Relaxed point defects in TaV2C (Cmcm)

Each is one defect in a periodic cell, named by the atoms that it adds and removes. Nearby atoms may have rearranged, and its site needn't be the most stable one. Unless it was free, the lattice is the bulk crystal's, which may come from another functional.

As in place of one C atom (AsC15Ta16V32), relaxed in r2SCAN:
64
Lattice="6.1544 0 -6.9348 6.1544 0 6.9348 -6.1544 -8.8354 0" pbc="T T T"
Ta 0 -8.438 -5.201
C 1.536 -6.565 -5.201
Ta 4.629 -4.031 -5.201
C 6.154 -2.141 -5.201
V 0 -5.799 -3.858
V 3.09 -5.817 -3.853
V 4.626 -1.385 -3.862
V 7.683 -1.385 -3.862
V -1.535 -7.447 -3.078
V 1.535 -7.447 -3.078
V 3.09 -3.043 -3.069
V 6.154 -3.037 -3.086
C 4.609 -2.275 -1.757
C 7.7 -2.275 -1.757
Ta 6.154 -0.385 -1.751
C -3.077 -6.704 -1.734
C 0 -6.698 -1.735
C 3.077 -6.704 -1.734
Ta -1.543 -4.816 -1.725
Ta 1.543 -4.816 -1.725
Ta 4.611 -4.816 -1.743
C 1.545 -2.275 -1.711
Ta 3.077 -0.374 -1.734
Ta 9.232 -0.374 -1.734
V 6.154 -3.061 -0.482
V -4.62 -7.447 -0.389
V -1.536 -7.448 -0.397
V 1.536 -7.448 -0.397
V 4.62 -7.447 -0.389
V 0 -3.037 -0.381
V 3.065 -3.043 -0.398
V 9.244 -3.043 -0.398
V 4.507 -1.341 0.312
V 7.802 -1.341 0.312
V -3.064 -5.817 0.386
V 0 -5.8 0.388
V 3.064 -5.817 0.386
V 6.154 -5.799 0.391
V 1.529 -1.385 0.395
V 10.78 -1.385 0.395
Ta -3.097 -8.423 1.734
Ta 0 -8.358 1.734
Ta 3.097 -8.423 1.734
C -1.539 -6.562 1.734
C 1.539 -6.562 1.734
C 4.619 -6.565 1.734
Ta 4.534 -4.119 1.734
Ta 7.775 -4.119 1.734
Ta 1.526 -4.031 1.734
As 6.154 -2.16 1.734
C 3.053 -2.113 1.734
C 9.256 -2.113 1.734
V 0 -5.8 3.08
V 3.064 -5.817 3.082
V 4.507 -1.341 3.156
V 7.802 -1.341 3.156
V -1.536 -7.448 3.865
V 1.536 -7.448 3.865
V 6.154 -3.061 3.949
V 3.065 -3.043 3.866
C 0 -6.698 5.202
Ta 1.543 -4.816 5.192
C 4.609 -2.275 5.224
Ta 6.154 -0.385 5.219
